Relaxed structures: Fm-3m KCl(100) on Fm-3m CsF(100)

8 cells of KCl(100) on 9 of CsF(100), with [010] along [011]; the film is strained by +1.1% and +1.1% in the plane and +0.0% along its normal. The learned potential PET-MAD placed the film on the substrate, for up to three pairs of terminations. DFT then relaxed up to 6 Å on each side of the interface, with the rest of the substrate held and the rest of the film rigid, and the same atoms of each slab alone.

The interface (48 Cl, 63 Cs, 63 F and 48 K atoms), relaxed in r2SCAN+rVV10:
222
Lattice="12.6233 0 0 0 12.6233 0 0 0 50.4" pbc="T T F"
Cs 4.205 0.002 6.799
Cs 8.413 0.002 6.799
Cs 12.621 0.002 6.799
Cs 4.205 4.209 6.799
Cs 8.413 4.209 6.799
Cs 12.621 4.209 6.799
Cs 4.205 8.417 6.799
Cs 8.413 8.417 6.799
Cs 12.621 8.417 6.799
F 2.099 2.104 6.91
F 6.307 2.104 6.91
F 10.514 2.104 6.91
F 2.099 6.312 6.91
F 6.307 6.312 6.91
F 10.514 6.312 6.91
F 2.099 10.52 6.91
F 6.307 10.52 6.91
F 10.514 10.52 6.91
F -0.001 0.008 9.743
F 4.207 0.008 9.743
F 8.414 0.008 9.743
F -0.001 4.216 9.743
F 4.207 4.216 9.743
F 8.414 4.216 9.743
F -0.001 8.424 9.743
F 4.207 8.424 9.743
F 8.414 8.424 9.743
Cs 2.111 2.112 9.813
Cs 6.319 2.112 9.813
Cs 10.526 2.112 9.813
Cs 2.111 6.32 9.813
Cs 6.319 6.32 9.813
Cs 10.526 6.32 9.813
Cs 2.111 10.527 9.813
Cs 6.319 10.527 9.813
Cs 10.526 10.527 9.813
Cs 0 0 12.801
Cs 4.208 0 12.801
Cs 8.415 0 12.801
F 2.104 2.104 12.801
F 6.312 2.104 12.801
F 10.519 2.104 12.801
Cs 0 4.208 12.801
Cs 4.208 4.208 12.801
Cs 8.415 4.208 12.801
F 2.104 6.312 12.801
F 6.312 6.312 12.801
F 10.519 6.312 12.801
Cs 0 8.415 12.801
Cs 4.208 8.415 12.801
Cs 8.415 8.415 12.801
F 2.104 10.519 12.801
F 6.312 10.519 12.801
F 10.519 10.519 12.801
F 0 0 15.777
F 4.208 0 15.777
F 8.415 0 15.777
Cs 2.104 2.104 15.777
Cs 6.312 2.104 15.777
Cs 10.519 2.104 15.777
F 0 4.208 15.777
F 4.208 4.208 15.777
F 8.415 4.208 15.777
Cs 2.104 6.312 15.777
Cs 6.312 6.312 15.777
Cs 10.519 6.312 15.777
F 0 8.415 15.777
F 4.208 8.415 15.777
F 8.415 8.415 15.777
Cs 2.104 10.519 15.777
Cs 6.312 10.519 15.777
Cs 10.519 10.519 15.777
Cs 0 0 18.752
Cs 4.208 0 18.752
Cs 8.415 0 18.752
F 2.104 2.104 18.752
F 6.312 2.104 18.752
F 10.519 2.104 18.752
Cs 0 4.208 18.752
Cs 4.208 4.208 18.752
Cs 8.415 4.208 18.752
F 2.104 6.312 18.752
F 6.312 6.312 18.752
F 10.519 6.312 18.752
Cs 0 8.415 18.752
Cs 4.208 8.415 18.752
Cs 8.415 8.415 18.752
F 2.104 10.519 18.752
F 6.312 10.519 18.752
F 10.519 10.519 18.752
F 12.62 0.023 21.74
Cs 2.123 2.101 21.734
Cs 6.288 2.109 21.737
F 4.198 4.207 21.689
Cs 2.122 6.302 21.742
Cs 6.289 6.306 21.738
F 8.406 8.392 21.75
Cs 10.511 10.521 21.653
F 8.4 0.025 21.759
Cs 10.515 2.071 21.798
F 8.462 4.22 21.831
F 12.564 4.213 21.847
Cs 10.529 6.347 21.802
F 0.021 8.389 21.75
Cs 2.049 10.525 21.818
Cs 6.355 10.521 21.826
F 4.204 12.539 21.848
F 4.208 8.514 21.874
F 10.559 10.498 24.397
F 2.16 2.069 24.582
F 6.318 2.086 24.587
F 2.136 6.265 24.59
F 6.317 6.284 24.583
Cs 4.228 4.175 24.681
Cs 0.018 8.38 24.727
Cs 8.438 8.383 24.742
Cs 0.02 12.614 24.735
Cs 8.453 12.595 24.75
Cs 8.469 4.177 24.771
Cs 12.593 4.169 24.785
Cs 4.209 8.437 24.802
Cs 4.239 12.541 24.789
F 10.53 1.997 25.049
F 10.544 6.392 25.062
F 2.001 10.505 25.06
F 6.452 10.492 25.1
K 10.517 1.162 27.825
K 10.544 7.25 27.794
K 1.157 10.521 27.788
K 7.26 10.509 27.789
Cl 10.521 10.52 27.82
Cl 1.075 1.081 28.021
Cl 7.346 1.066 28.026
Cl 10.54 4.209 28.03
Cl 1.096 7.336 28.009
Cl 7.368 7.332 28.017
Cl 4.212 10.521 28.026
K 4.213 1.097 28.201
K 1.127 4.213 28.212
Cl 4.235 4.21 28.155
K 7.364 4.204 28.197
K 4.237 7.327 28.212
K 10.522 10.518 30.991
K 1.031 1.013 31.132
K 7.392 1.021 31.133
Cl 10.524 1.057 31.057
K 10.533 4.208 31.134
K 1.041 7.389 31.128
K 7.402 7.388 31.13
Cl 10.531 7.357 31.05
Cl 1.065 10.512 31.053
K 4.215 10.523 31.129
Cl 7.356 10.517 31.058
Cl 4.202 1.06 31.181
Cl 1.071 4.202 31.189
K 4.221 4.207 31.223
Cl 7.357 4.208 31.182
Cl 4.218 7.353 31.183
Cl 1.06 1.048 34.245
K 4.215 1.048 34.245
Cl 7.371 1.048 34.245
K 10.527 1.048 34.245
K 1.06 4.204 34.245
Cl 4.215 4.204 34.245
K 7.371 4.204 34.245
Cl 10.527 4.204 34.245
Cl 1.06 7.359 34.245
K 4.215 7.359 34.245
Cl 7.371 7.359 34.245
K 10.527 7.359 34.245
K 1.06 10.515 34.245
Cl 4.215 10.515 34.245
K 7.371 10.515 34.245
Cl 10.527 10.515 34.245
K 1.06 1.048 37.365
Cl 4.215 1.048 37.365
K 7.371 1.048 37.365
Cl 10.527 1.048 37.365
Cl 1.06 4.204 37.365
K 4.215 4.204 37.365
Cl 7.371 4.204 37.365
K 10.527 4.204 37.365
K 1.06 7.359 37.365
Cl 4.215 7.359 37.365
K 7.371 7.359 37.365
Cl 10.527 7.359 37.365
Cl 1.06 10.515 37.365
K 4.215 10.515 37.365
Cl 7.371 10.515 37.365
K 10.527 10.515 37.365
Cl 1.055 1.046 40.486
Cl 7.367 1.046 40.486
K 4.228 1.056 40.487
K 10.539 1.056 40.487
K 1.072 4.212 40.487
Cl 4.211 4.202 40.486
K 7.383 4.212 40.487
Cl 10.523 4.202 40.486
Cl 1.055 7.358 40.486
K 4.228 7.368 40.487
Cl 7.367 7.358 40.486
K 10.539 7.368 40.487
K 1.072 10.524 40.487
Cl 4.211 10.514 40.486
K 7.383 10.524 40.487
Cl 10.523 10.514 40.486
K 1.062 1.048 43.583
Cl 4.217 1.046 43.601
K 7.374 1.048 43.583
Cl 10.529 1.046 43.601
Cl 1.061 4.202 43.601
K 4.218 4.204 43.583
Cl 7.373 4.202 43.601
K 10.53 4.204 43.583
K 1.062 7.36 43.583
Cl 4.217 7.358 43.601
K 7.374 7.36 43.583
Cl 10.529 7.358 43.601
Cl 1.061 10.514 43.601
K 4.218 10.516 43.583
Cl 7.373 10.514 43.601
K 10.53 10.516 43.583

The strained slab of Fm-3m KCl(100) alone (48 Cl and 48 K atoms), relaxed in r2SCAN+rVV10:
96
Lattice="12.6233 0 0 0 12.6233 0 0 0 28.8" pbc="T T F"
Cl 1.071 1.059 6.608
K 4.226 1.06 6.634
Cl 7.381 1.06 6.61
K 10.542 1.062 6.636
K 1.073 4.213 6.634
Cl 4.224 4.216 6.609
K 7.385 4.215 6.636
Cl 10.54 4.216 6.611
Cl 1.069 7.371 6.612
K 4.225 7.374 6.637
Cl 7.384 7.373 6.611
K 10.539 7.373 6.64
K 1.074 10.528 6.639
Cl 4.229 10.527 6.612
K 7.387 10.527 6.636
Cl 10.54 10.529 6.611
K 1.061 1.046 9.72
K 7.375 1.049 9.715
Cl 4.216 1.051 9.721
Cl 10.532 1.051 9.721
Cl 1.065 4.204 9.72
K 4.222 4.205 9.717
Cl 7.378 4.205 9.72
K 10.535 4.206 9.716
K 1.066 7.359 9.716
Cl 4.219 7.362 9.722
K 7.38 7.362 9.716
Cl 10.534 7.364 9.723
Cl 1.066 10.521 9.72
K 4.226 10.516 9.719
Cl 7.378 10.518 9.719
K 10.537 10.521 9.717
Cl 1.06 1.048 12.837
K 4.215 1.048 12.837
Cl 7.371 1.048 12.837
K 10.527 1.048 12.837
K 1.06 4.204 12.837
Cl 4.215 4.204 12.837
K 7.371 4.204 12.837
Cl 10.527 4.204 12.837
Cl 1.06 7.359 12.837
K 4.215 7.359 12.837
Cl 7.371 7.359 12.837
K 10.527 7.359 12.837
K 1.06 10.515 12.837
Cl 4.215 10.515 12.837
K 7.371 10.515 12.837
Cl 10.527 10.515 12.837
K 1.06 1.048 15.956
Cl 4.215 1.048 15.956
K 7.371 1.048 15.956
Cl 10.527 1.048 15.956
Cl 1.06 4.204 15.956
K 4.215 4.204 15.956
Cl 7.371 4.204 15.956
K 10.527 4.204 15.956
K 1.06 7.359 15.956
Cl 4.215 7.359 15.956
K 7.371 7.359 15.956
Cl 10.527 7.359 15.956
Cl 1.06 10.515 15.956
K 4.215 10.515 15.956
Cl 7.371 10.515 15.956
K 10.527 10.515 15.956
Cl 1.055 1.046 19.077
Cl 7.367 1.046 19.077
K 4.228 1.056 19.078
K 10.539 1.056 19.078
K 1.072 4.212 19.078
Cl 4.211 4.202 19.077
K 7.383 4.212 19.078
Cl 10.523 4.202 19.077
Cl 1.055 7.358 19.077
K 4.228 7.368 19.078
Cl 7.367 7.358 19.077
K 10.539 7.368 19.078
K 1.072 10.524 19.078
Cl 4.211 10.514 19.077
K 7.383 10.524 19.078
Cl 10.523 10.514 19.077
K 1.062 1.048 22.174
Cl 4.217 1.046 22.192
K 7.374 1.048 22.174
Cl 10.529 1.046 22.192
Cl 1.061 4.202 22.192
K 4.218 4.204 22.174
Cl 7.373 4.202 22.192
K 10.53 4.204 22.174
K 1.062 7.36 22.174
Cl 4.217 7.358 22.192
K 7.374 7.36 22.174
Cl 10.529 7.358 22.192
Cl 1.061 10.514 22.192
K 4.218 10.516 22.174
Cl 7.373 10.514 22.192
K 10.53 10.516 22.174
